Relaxed crystal structures

SrFeTeO6 (C2), relaxed in r2SCAN+U:
{"group": "C2", "cell": {"a": 5.253, "b": 8.723, "c": 5.397, "beta": 91.58}, "sites": [["Sr", "2a", 0, 0, 0], ["Fe", "2b", 0, 0.6714, 0.5], ["Te", "2b", 0, 0.3326, 0.5], ["O", "4c", 0.1162, 0.507, 0.6988], ["O", "4c", 0.1811, 0.1975, 0.714], ["O", "4c", 0.1918, 0.8162, 0.6903]]}
